Relaxed surfaces of KNa9In2O8 (Pnma)

Miller indices refer to the conventional cell with roughly a = 18.2 Å, b = 7.4 Å, c = 9.2 Å. A slab's termination, or an adsorbate's site, needn't be the most stable one. Unless it was free, the lattice is the bulk crystal's, which may come from another functional.

A (010) slab (16 In, 8 K, 72 Na and 64 O atoms), relaxed in r2SCAN:
160
Lattice="9.0706 0 0 0 17.9143 0 0 0 29.9526" pbc="T T F"
Na 4.6 1.8 7.652
Na 9.006 10.757 7.652
Na 3.988 6.157 7.939
Na 0.547 15.114 7.939
O 6.513 0.912 8.037
K 0.006 1.012 8.031
O 7.093 9.869 8.037
K 4.529 9.969 8.031
Na 8.849 5.146 8.139
O 1.967 5.502 8.072
Na 4.757 14.103 8.139
O 2.568 14.459 8.072
O 3.962 3.005 9.384
O 0.176 3.163 9.412
O 5.033 7.453 9.361
In 6.918 8.369 9.417
O 0.574 11.962 9.384
O 4.359 12.12 9.412
O 8.573 16.41 9.361
In 6.688 17.326 9.417
In 2.11 3.955 9.455
In 2.426 12.912 9.455
O 8.133 6.689 9.68
Na 1.357 6.944 9.746
O 5.473 15.646 9.68
Na 3.179 15.901 9.746
Na 6.318 2.513 9.76
Na 7.288 11.47 9.76
Na 6.172 5.642 10.223
Na 7.434 14.599 10.223
Na 3.995 1.269 10.888
Na 0.54 10.227 10.888
Na 8.776 4.857 11.119
Na 4.829 13.814 11.119
O 6.371 0.559 11.171
Na 3.658 7.006 11.21
O 7.235 9.517 11.171
Na 0.877 15.963 11.21
Na 8.447 2.001 11.279
O 2.069 5.02 11.263
Na 5.159 10.958 11.279
O 2.466 13.977 11.263
O 1.782 8.345 11.541
O 2.754 17.302 11.541
O 6.645 3.835 11.564
O 6.961 12.793 11.564
Na 4.145 4.044 11.685
Na 8.609 7.755 11.732
Na 0.391 13.001 11.685
Na 4.997 16.712 11.732
Na 5.99 1.982 13.018
O 4.746 5.988 13.02
Na 7.616 10.939 13.018
O 8.86 14.945 13.02
In 2.236 0.6 13.147
O 3.652 2.188 13.095
Na 1.64 6.355 13.119
In 2.3 9.557 13.147
O 0.883 11.146 13.095
Na 2.895 15.312 13.119
O 0.418 1.564 13.228
Na 1.7 3.55 13.154
In 6.596 5.079 13.239
O 8.368 6.12 13.217
K 5.792 8.42 13.215
O 4.117 10.521 13.228
Na 2.835 12.507 13.154
In 7.01 14.037 13.239
O 5.237 15.077 13.217
K 7.814 17.377 13.215
Na 4.193 3.999 14.645
Na 0.342 12.956 14.645
Na 8.723 7.677 14.771
O 1.834 8.384 14.814
Na 4.883 16.635 14.771
O 2.701 17.342 14.814
O 6.574 3.925 14.948
O 7.032 12.882 14.948
Na 8.181 2.174 14.993
O 2.038 5.032 15.005
Na 3.646 6.783 14.96
Na 5.425 11.132 14.993
O 2.497 13.989 15.005
Na 0.889 15.74 14.96
O 6.369 0.573 15.139
O 7.237 9.53 15.139
Na 4.188 1.28 15.181
Na 0.347 10.237 15.181
Na 8.728 4.959 15.308
Na 4.878 13.916 15.308
K 1.257 0.537 16.737
O 3.833 2.837 16.735
In 2.061 3.878 16.714
O 4.954 7.393 16.724
K 3.278 9.494 16.737
O 0.702 11.794 16.735
In 2.474 12.835 16.714
O 8.652 16.351 16.724
Na 6.175 2.602 16.834
Na 6.236 5.407 16.799
In 6.771 8.357 16.806
Na 7.431 11.559 16.834
Na 7.37 14.364 16.799
In 6.835 17.314 16.806
O 0.211 2.969 16.932
O 8.187 6.769 16.858
Na 1.455 6.975 16.935
O 4.325 11.926 16.932
O 5.418 15.726 16.858
Na 3.08 15.933 16.935
Na 4.074 1.202 18.22
Na 0.461 10.159 18.22
Na 8.68 4.913 18.268
Na 4.926 13.871 18.268
O 6.317 0.612 18.412
O 2.11 5.122 18.389
O 7.289 9.569 18.412
O 2.425 14.079 18.389
Na 8.194 1.951 18.743
O 6.604 3.938 18.69
Na 3.911 6.956 18.673
Na 5.412 10.908 18.743
O 7.001 12.895 18.69
Na 0.624 15.913 18.673
Na 4.241 4.1 18.834
O 1.836 8.398 18.781
Na 0.294 13.058 18.834
O 2.7 17.355 18.781
Na 8.53 7.688 19.065
Na 5.076 16.645 19.065
Na 1.637 3.315 19.729
Na 2.898 12.272 19.729
Na 5.892 2.013 20.206
Na 1.783 6.444 20.193
Na 7.714 10.97 20.206
Na 2.753 15.402 20.193
O 3.598 2.268 20.273
O 0.938 11.226 20.273
In 2.383 0.588 20.536
In 6.645 5.003 20.498
O 4.712 5.794 20.541
In 2.152 9.546 20.536
In 6.961 13.96 20.498
O 8.894 14.751 20.541
O 0.498 1.504 20.592
O 8.497 5.953 20.569
O 4.038 10.461 20.592
O 5.109 14.91 20.569
Na 4.314 3.811 21.814
Na 0.221 12.768 21.814
O 6.502 3.455 21.88
K 4.541 7.945 21.921
O 1.978 8.045 21.916
O 7.104 12.412 21.88
K 9.064 16.902 21.921
O 2.557 17.003 21.916
Na 8.524 2.8 22.013
Na 5.082 11.757 22.013
Na 0.065 7.157 22.3
Na 4.471 16.114 22.3

A (010) slab (16 In, 8 K, 72 Na and 64 O atoms), relaxed in r2SCAN with the first 80 atoms held:
160
Lattice="9.0706 0 0 0 17.9143 0 0 0 28.5189" pbc="T T F"
Na 4.13 1.266 11.433
Na 8.626 4.924 11.397
Na 0.405 10.223 11.433
Na 4.98 13.881 11.397
O 6.358 0.583 11.535
O 7.248 9.54 11.535
O 1.956 5.072 11.58
O 2.579 14.029 11.58
Na 8.147 2.146 11.734
Na 3.612 6.811 11.66
Na 5.459 11.103 11.734
Na 0.923 15.768 11.66
O 6.492 3.885 11.815
O 7.114 12.842 11.815
O 1.822 8.374 11.86
O 2.713 17.331 11.86
Na 4.091 4.033 11.998
Na 8.665 7.691 11.962
Na 0.444 12.99 11.998
Na 4.94 16.649 11.962
In 2.194 0.595 13.506
O 0.37 1.545 13.506
Na 5.925 2.037 13.506
O 3.592 2.198 13.506
Na 1.629 3.554 13.506
In 6.487 5.1 13.506
O 4.61 5.955 13.506
O 8.274 6.133 13.506
Na 1.59 6.35 13.506
K 5.8 8.377 13.506
In 2.341 9.552 13.506
O 4.165 10.502 13.506
Na 7.681 10.995 13.506
O 0.943 11.155 13.506
Na 2.906 12.511 13.506
In 7.119 14.057 13.506
O 8.996 14.912 13.506
O 5.332 15.09 13.506
Na 2.945 15.308 13.506
K 7.806 17.334 13.506
Na 4.091 4.033 15.013
Na 8.665 7.691 15.05
Na 0.444 12.99 15.013
Na 4.94 16.649 15.05
O 6.492 3.885 15.197
O 1.822 8.374 15.151
O 7.114 12.842 15.197
O 2.713 17.331 15.151
Na 8.147 2.146 15.277
Na 5.459 11.103 15.277
O 1.956 5.072 15.431
Na 3.612 6.811 15.351
O 2.579 14.029 15.431
Na 0.923 15.768 15.351
O 6.358 0.583 15.477
O 7.248 9.54 15.477
Na 4.13 1.266 15.578
Na 8.626 4.924 15.615
Na 0.405 10.223 15.578
Na 4.98 13.881 15.615
K 1.265 0.58 17.122
Na 6.125 2.607 17.122
O 3.739 2.825 17.122
O 0.075 3.002 17.122
In 1.952 3.857 17.122
Na 6.164 5.403 17.122
O 8.128 6.759 17.122
Na 1.39 6.92 17.122
O 4.905 7.412 17.122
In 6.73 8.362 17.122
K 3.27 9.537 17.122
Na 7.48 11.564 17.122
O 0.796 11.782 17.122
O 4.46 11.959 17.122
In 2.584 12.815 17.122
Na 7.441 14.36 17.122
O 5.478 15.716 17.122
Na 3.145 15.877 17.122
O 8.7 16.369 17.122
In 6.876 17.32 17.122
Na 8.736 7.788 7.778
Na 4.87 16.745 7.778
Na 7.685 2.247 7.851
Na 5.921 11.204 7.851
Na 4.241 4.309 8.006
Na 3.38 7.156 8.03
Na 0.295 13.266 8.006
Na 1.155 16.113 8.03
O 6.439 4.098 8.144
O 7.167 13.055 8.144
Na 4.127 1.362 8.217
O 1.696 8.555 8.211
Na 0.409 10.319 8.217
O 2.84 17.512 8.211
O 6.268 0.614 8.316
O 2.118 5.272 8.311
O 7.338 9.571 8.316
O 2.417 14.229 8.311
Na 8.562 4.884 8.441
Na 5.044 13.841 8.441
O 0.059 3.033 9.795
In 1.943 3.911 9.847
O 4.476 11.99 9.795
In 2.592 12.868 9.847
K 1.272 0.657 9.91
Na 6.081 2.61 9.927
O 3.715 2.845 9.867
Na 6.159 5.474 9.938
O 8.116 6.75 9.877
Na 1.377 6.98 9.904
O 4.879 7.443 9.876
In 6.722 8.371 9.855
K 3.263 9.614 9.91
Na 7.525 11.568 9.927
O 0.82 11.802 9.867
Na 7.447 14.431 9.938
O 5.49 15.707 9.877
Na 3.158 15.937 9.904
O 8.727 16.4 9.876
In 6.884 17.328 9.855
Na 4.082 1.159 18.524
Na 0.453 10.116 18.524
Na 8.686 4.874 18.566
Na 4.92 13.831 18.566
O 6.356 0.563 18.809
O 1.987 5.05 18.844
O 7.25 9.52 18.809
O 2.548 14.007 18.844
Na 3.669 6.9 18.905
Na 0.866 15.857 18.905
Na 8.158 2.05 18.95
Na 5.447 11.007 18.95
O 6.491 3.854 19.138
O 7.115 12.811 19.138
O 1.767 8.282 19.164
O 2.768 17.239 19.164
Na 4.055 4.062 19.308
Na 8.578 7.702 19.307
Na 0.481 13.019 19.308
Na 5.028 16.659 19.307
Na 5.763 2.069 20.453
O 3.554 2.189 20.52
In 6.549 5.372 20.517
Na 7.843 11.026 20.453
O 0.981 11.146 20.52
In 7.057 14.329 20.517
O 0.415 1.456 20.62
Na 1.544 3.43 20.558
Na 1.569 6.403 20.602
O 4.12 10.413 20.62
Na 2.992 12.388 20.558
Na 2.966 15.36 20.602
In 2.268 0.613 20.745
O 8.433 5.949 20.697
O 4.728 6.111 20.711
In 2.267 9.57 20.745
O 5.173 14.906 20.697
O 8.877 15.068 20.711
K 5.572 8.498 21.351
K 8.034 17.455 21.351

A (210) slab (16 In, 8 K, 72 Na and 64 O atoms), relaxed in r2SCAN with the first 66 atoms held:
160
Lattice="9.0706 0 0 0 23.0261 0 0 0 26.6976" pbc="T T F"
Na 8.665 3.546 11.324
Na 4.94 15.059 11.324
O 4.61 1.225 11.434
O 7.114 10.065 11.449
Na 0.444 10.295 11.399
O 8.996 12.738 11.434
O 6.492 21.578 11.449
Na 4.091 21.809 11.399
O 8.274 1.363 11.546
O 5.332 12.876 11.546
Na 1.59 1.532 11.682
O 1.822 4.141 11.673
Na 2.945 13.045 11.682
O 2.713 15.654 11.673
Na 7.48 7.861 12.144
Na 6.125 19.374 12.144
O 7.248 5.252 12.153
O 6.358 16.765 12.153
O 0.796 8.03 12.281
O 3.739 19.543 12.281
O 4.46 8.168 12.392
Na 4.98 10.611 12.427
O 2.579 10.841 12.377
O 0.075 19.681 12.392
Na 8.626 22.124 12.427
O 1.956 22.354 12.377
Na 0.405 5.847 12.503
Na 4.13 17.36 12.503
In 2.584 8.834 12.93
In 1.952 20.347 12.93
K 5.8 3.109 12.956
K 7.806 14.622 12.956
Na 5.459 6.343 13.29
Na 8.147 17.856 13.29
Na 3.612 0.732 13.407
Na 0.923 12.245 13.407
Na 8.665 1.606 13.726
In 2.341 4.023 13.694
Na 4.94 13.119 13.726
In 2.194 15.536 13.694
Na 7.441 10.036 13.901
Na 6.164 21.549 13.901
O 1.822 2.073 14.234
O 2.713 13.586 14.234
O 4.165 4.762 14.291
O 0.37 16.275 14.291
O 7.114 7.645 14.445
O 6.492 19.158 14.445
Na 7.681 5.146 14.6
Na 5.925 16.659 14.6
O 0.943 5.271 14.701
Na 0.444 7.645 14.681
O 3.592 16.784 14.701
Na 4.091 19.158 14.681
Na 4.98 8.716 14.773
O 5.478 11.091 14.753
Na 8.626 20.229 14.773
O 8.128 22.604 14.753
Na 3.145 11.216 14.854
Na 1.39 22.729 14.854
O 2.579 8.716 15.009
O 1.956 20.229 15.009
O 4.905 0.086 15.163
O 7.248 2.776 15.22
O 8.7 11.599 15.163
O 6.358 14.289 15.22
Na 8.547 6.005 7.973
Na 5.059 17.518 7.973
Na 4.974 6.821 8.288
Na 8.632 18.335 8.288
In 2.164 8.5 8.418
In 2.371 20.013 8.418
Na 6.139 2.975 8.468
Na 7.467 14.488 8.468
O 1.484 6.623 8.635
O 3.052 18.136 8.635
O 4.078 8.891 8.721
O 0.458 20.404 8.721
O 6.394 0.758 8.814
Na 7.562 9.985 8.761
O 7.211 12.271 8.814
Na 6.044 21.498 8.761
Na 3.925 0.673 8.976
Na 0.611 12.186 8.976
Na 8.699 1.689 9.064
O 8.087 4.089 9.119
O 0.816 9.844 9.093
Na 4.907 13.202 9.064
O 5.519 15.602 9.119
O 3.719 21.357 9.093
Na 1.396 4.015 9.174
Na 3.14 15.528 9.174
O 1.91 1.723 9.375
O 7.037 7.243 9.373
O 2.626 13.236 9.375
O 6.569 18.756 9.373
O 4.884 4.733 9.453
O 8.722 16.246 9.453
Na 2.989 10.989 9.867
Na 1.547 22.502 9.867
Na 0.039 7.815 10.102
Na 4.496 19.328 10.102
In 6.723 5.319 10.154
In 6.883 16.832 10.154
Na 5.499 8.707 10.432
Na 8.107 20.22 10.432
Na 3.577 3.025 10.466
Na 0.959 14.538 10.466
K 3.158 6.247 10.845
K 1.378 17.76 10.845
In 6.478 0.578 10.881
In 7.127 12.091 10.881
Na 2.886 6.391 15.451
Na 1.65 17.904 15.451
Na 0.431 3.261 15.72
Na 4.104 14.774 15.72
In 6.736 0.819 15.76
In 6.87 12.332 15.76
Na 5.421 4.094 16.041
Na 8.185 15.607 16.041
Na 0.948 10.029 16.29
Na 3.587 21.542 16.29
K 3.184 1.565 16.449
K 1.351 13.078 16.449
In 7.09 7.518 16.495
In 6.516 19.031 16.495
O 7.035 5.503 16.976
Na 4.888 10.522 16.957
O 6.571 17.016 16.976
Na 8.718 22.035 16.957
O 8.886 8.283 17.124
O 4.72 19.796 17.124
O 5.422 8.392 17.343
O 2.759 11.102 17.262
O 8.184 19.905 17.343
O 1.776 22.615 17.262
Na 0.408 6.104 17.41
Na 2.962 8.586 17.396
Na 4.128 17.617 17.41
Na 1.573 20.099 17.396
Na 7.626 3.45 17.602
Na 5.98 14.963 17.602
O 7.208 0.766 17.83
O 2.753 6.227 17.788
O 6.398 12.28 17.83
O 1.783 17.74 17.788
O 0.862 3.367 17.955
O 3.673 14.88 17.955
O 4.456 3.433 18.082
In 2.636 4.268 18.143
Na 5.046 6.211 18.104
O 0.08 14.946 18.082
In 1.9 15.781 18.143
Na 8.56 17.724 18.104
Na 0.532 1.139 18.305
Na 4.003 12.652 18.305
K 7.393 9.78 18.611
K 6.213 21.293 18.611
Na 5.467 1.69 18.803
Na 8.139 13.203 18.803

A (201) slab (16 In, 8 K, 72 Na and 64 O atoms), relaxed in r2SCAN with the first 64 atoms held:
160
Lattice="7.2332 0 0 0 25.4956 0 0 0 28.0482" pbc="T T F"
K 5.425 23.737 11.657
O 5.425 1.578 11.799
Na 0.264 8.504 11.797
Na 3.352 8.504 11.797
O 5.425 21.08 12.02
O 1.808 1.034 12.141
In 1.808 5.132 12.111
O 5.425 7.466 12.083
O 5.425 14.964 12.179
In 1.808 24.408 12.3
In 1.808 11.765 12.403
O 1.808 7.13 12.631
In 1.808 18.33 12.555
Na 5.425 18.773 12.565
O 0.163 10.568 12.877
O 3.454 10.568 12.877
O 0.117 4.282 12.978
O 3.499 4.282 12.978
O 1.808 13.73 13.009
K 5.425 12.416 13.066
Na 3.881 0.761 13.183
Na 6.969 0.761 13.183
O 1.808 20.266 13.265
O 0.117 17.473 13.416
O 3.499 17.473 13.416
Na 3.654 21.578 13.357
Na 7.196 21.578 13.357
Na 0.037 15.073 13.49
Na 3.58 15.073 13.49
O 0.163 23.95 13.503
O 3.454 23.95 13.503
Na 5.425 3.124 13.63
Na 5.425 9.238 13.608
Na 3.917 6.531 13.739
Na 6.932 6.531 13.739
Na 1.808 2.581 13.895
Na 1.808 8.981 14.153
Na 5.425 16.835 14.582
Na 5.425 23.236 14.841
Na 0.301 19.285 14.997
Na 3.316 19.285 14.997
Na 1.808 16.578 15.128
Na 1.808 22.693 15.105
O 3.779 1.867 15.233
O 7.071 1.867 15.233
Na 3.654 10.743 15.246
Na 7.196 10.743 15.246
O 3.734 8.343 15.32
O 7.116 8.343 15.32
Na 0.037 4.238 15.379
Na 3.58 4.238 15.379
O 5.425 5.55 15.471
Na 0.264 25.055 15.553
Na 3.352 25.055 15.553
O 5.425 12.086 15.727
K 1.808 13.401 15.669
O 3.734 21.534 15.758
O 7.116 21.534 15.758
O 3.779 15.248 15.859
O 7.071 15.248 15.859
O 5.425 18.687 16.104
Na 1.808 7.044 16.17
In 5.425 7.487 16.181
In 5.425 14.052 16.333
Na 1.808 2.252 7.951
Na 5.425 10.059 8.328
Na 5.425 16.524 8.576
Na 0.21 12.913 8.654
Na 3.407 12.913 8.654
Na 1.808 16.117 8.935
Na 1.808 9.882 9.015
Na 0.003 23.278 8.969
Na 3.614 23.278 8.969
O 3.645 1.99 9.074
O 7.205 1.99 9.074
Na 3.807 4.209 9.112
Na 7.043 4.209 9.112
K 1.808 6.958 9.141
O 3.677 21.008 9.106
O 7.173 21.008 9.106
Na 0.285 18.902 9.307
Na 3.331 18.902 9.307
O 5.425 24.551 9.253
O 5.425 5.671 9.399
O 3.715 15.035 9.386
O 7.134 15.035 9.386
O 3.805 8.904 9.512
O 7.045 8.904 9.512
In 5.425 1.044 9.642
O 5.425 12.214 9.604
Na 1.808 0.547 9.88
In 5.425 7.594 9.965
In 5.425 20.627 10.023
O 1.808 4.66 10.088
O 5.425 18.242 10.065
O 1.808 11.918 10.21
In 5.425 14.212 10.283
O 1.808 23.862 10.323
O 1.808 17.698 10.522
Na 3.917 10.893 10.63
Na 6.932 10.893 10.63
Na 1.808 14.266 10.797
K 1.808 21.359 10.765
Na 3.931 16.763 11.174
Na 6.919 16.763 11.174
Na 0.257 2.559 11.287
Na 3.36 2.559 11.287
Na 5.425 5.086 11.727
In 5.425 1.323 16.467
O 1.808 4.858 16.532
O 1.808 10.783 16.489
O 5.425 24.727 16.502
In 5.425 20.696 16.646
O 1.808 18.311 16.673
Na 3.871 17.429 16.943
Na 6.979 17.429 16.943
K 1.808 2.013 17.023
O 1.808 24.316 16.98
Na 1.808 20.696 17.109
Na 0.308 9.032 17.549
Na 3.309 9.032 17.549
Na 3.895 23.219 17.487
Na 6.955 23.219 17.487
K 5.425 4.352 17.897
Na 5.425 11.568 17.937
Na 0.387 15.114 18.145
Na 3.229 15.114 18.145
O 5.425 8.101 18.207
O 5.425 1.845 18.444
In 1.808 11.528 18.368
O 5.425 13.91 18.536
In 1.808 5.15 18.575
O 1.808 7.559 18.637
O 5.425 21.27 18.608
O 1.808 13.515 18.817
In 1.808 18.215 18.884
In 1.808 24.84 19.086
O 0.071 17.077 19.151
O 3.546 17.077 19.151
Na 5.425 25.078 19.231
O 0.099 10.768 19.341
O 3.518 10.768 19.341
O 1.808 1.348 19.448
Na 3.893 6.871 19.386
Na 6.957 6.871 19.386
O 1.808 20.188 19.39
O 0.068 4.764 19.497
O 3.548 4.764 19.497
Na 5.425 16.067 19.638
K 5.425 18.971 19.649
O 0.091 23.876 19.612
O 3.526 23.876 19.612
Na 3.652 2.507 19.771
Na 7.198 2.507 19.771
Na 5.425 9.692 19.771
Na 0.114 21.689 19.822
Na 3.502 21.689 19.822
Na 3.754 13.008 19.868
Na 7.096 13.008 19.868
Na 1.808 9.278 20.129

A (110) slab (16 In, 8 K, 72 Na and 64 O atoms), relaxed in r2SCAN with the first 59 atoms held:
160
Lattice="9.0706 0 0 0 19.3195 0 0 0 28.8707" pbc="T T F"
O 4.46 10.412 12.04
Na 1.629 1.264 12.247
O 2.713 16.132 12.224
Na 8.665 5.679 12.364
In 2.584 11.206 12.361
O 1.822 6.35 12.526
O 7.248 7.553 12.661
In 6.487 2.698 12.826
Na 0.405 8.224 12.822
Na 7.441 12.639 12.939
O 6.358 17.091 12.962
O 4.61 3.491 13.146
O 8.274 3.655 13.212
Na 1.59 3.857 13.294
Na 4.13 17.686 13.312
Na 5.459 8.928 13.431
O 5.478 13.896 13.447
Na 8.147 18.615 13.362
Na 3.145 14.045 13.507
O 8.7 14.502 13.692
Na 4.091 1.144 13.824
O 6.492 0.938 13.939
In 6.876 15.383 14.047
K 5.8 5.737 14.053
O 7.114 10.51 14.156
Na 4.98 11.63 14.158
Na 0.444 10.579 14.382
O 2.579 11.699 14.384
In 2.341 6.826 14.493
K 1.265 16.472 14.487
O 1.956 1.951 14.601
Na 8.626 1.745 14.716
O 4.165 7.707 14.848
Na 7.681 8.164 15.033
O 0.943 8.313 15.093
Na 0.923 13.281 15.109
Na 3.612 3.594 15.178
Na 8.665 4.523 15.228
Na 6.125 18.352 15.246
O 3.739 18.553 15.328
O 0.075 18.718 15.394
O 1.822 5.118 15.578
Na 2.906 9.57 15.601
In 1.952 0.192 15.714
Na 4.94 13.985 15.718
O 2.713 14.656 15.879
O 6.358 15.859 16.014
In 7.119 11.003 16.179
Na 4.13 16.53 16.176
Na 6.164 1.625 16.293
O 7.248 6.077 16.316
O 8.996 11.797 16.5
O 5.332 11.961 16.566
Na 2.945 12.163 16.648
Na 0.405 6.672 16.666
Na 5.459 7.601 16.716
O 8.128 2.882 16.801
Na 8.147 17.233 16.784
Na 1.39 3.031 16.861
K 1.731 0.212 7.662
Na 8.68 4.108 8.106
O 1.721 4.936 8.229
In 2.58 9.771 8.183
O 4.244 10.824 8.2
Na 0.309 6.798 8.327
Na 7.79 10.7 8.446
Na 0.854 16.092 8.45
Na 3.516 6.291 8.514
O 0.986 10.989 8.513
O 3.685 1.797 8.646
Na 5.919 1.398 8.696
O 0.253 2.07 8.663
Na 5.09 16.749 8.722
O 2.066 7.987 8.946
Na 2.893 12.463 8.948
In 2.1 3.042 8.978
O 2.614 17.25 9.166
O 6.263 18.554 9.36
In 7.098 13.839 9.543
Na 4.08 19.094 9.513
O 7.327 8.875 9.7
O 8.948 14.654 9.742
O 5.315 14.766 9.814
Na 8.168 0.531 9.886
Na 5.495 10.272 9.945
O 8.116 5.556 9.972
Na 0.438 9.24 10.019
Na 6.126 4.33 10.06
Na 3.058 15.052 10.216
O 4.947 6.208 10.334
Na 1.379 5.58 10.413
Na 0.457 12.147 10.405
O 7.124 12.025 10.472
In 6.797 7.126 10.616
K 7.696 16.882 10.718
O 6.512 2.222 10.776
Na 8.725 3.15 10.845
Na 4.048 2.196 11.066
O 2.012 3.383 11.055
O 2.572 13.002 11.214
In 2.142 17.838 11.163
K 3.379 8.1 11.305
Na 4.955 12.699 11.353
O 0.336 18.739 11.466
Na 5.926 19.181 11.66
O 3.55 19.297 11.749
Na 3.635 4.985 11.809
Na 0.882 14.623 11.837
Na 7.491 10.024 11.918
Na 4.994 15.591 11.897
O 0.792 10.274 11.956
O 4.899 3.453 16.977
O 7.119 9.184 17.164
Na 0.48 9.404 17.205
In 6.692 4.369 17.394
K 7.884 14.05 17.353
Na 8.593 0.709 17.507
O 6.534 18.819 17.461
O 1.976 0.636 17.741
Na 4.179 19.096 17.735
O 2.594 10.166 17.823
K 3.183 5.473 17.925
Na 4.895 10.013 18.048
In 2.242 15.067 17.952
Na 5.876 16.653 18.13
O 0.391 15.995 18.193
Na 1.57 17.874 18.536
Na 7.672 7.198 18.642
Na 1.019 11.791 18.584
Na 4.885 12.834 18.602
O 3.567 16.642 18.554
Na 3.695 2.459 18.657
O 0.917 7.425 18.664
O 4.492 7.657 18.812
O 2.744 13.327 18.872
Na 8.647 3.11 19.045
In 2.615 8.508 19.15
O 1.75 3.635 19.158
O 7.146 4.804 19.37
Na 7.275 9.686 19.388
In 6.643 19.166 19.557
O 6.59 14.117 19.675
O 4.792 0.809 19.849
Na 1.436 1.493 19.83
O 8.273 1.026 19.862
Na 0.601 5.517 19.863
O 5.447 11.145 20.049
Na 8.024 15.861 20.058
Na 4.835 15.354 20.206
Na 5.795 6.429 20.255
O 8.748 11.255 20.296
Na 3.093 11.384 20.342
O 6.257 17.252 20.277
In 7.082 12.301 20.389
Na 4.166 18.093 20.463
O 7.186 8.059 20.821
K 6.274 2.743 20.88
O 2.624 9.292 21.031
Na 5.002 9.09 21.087
Na 0.285 9.147 21.223
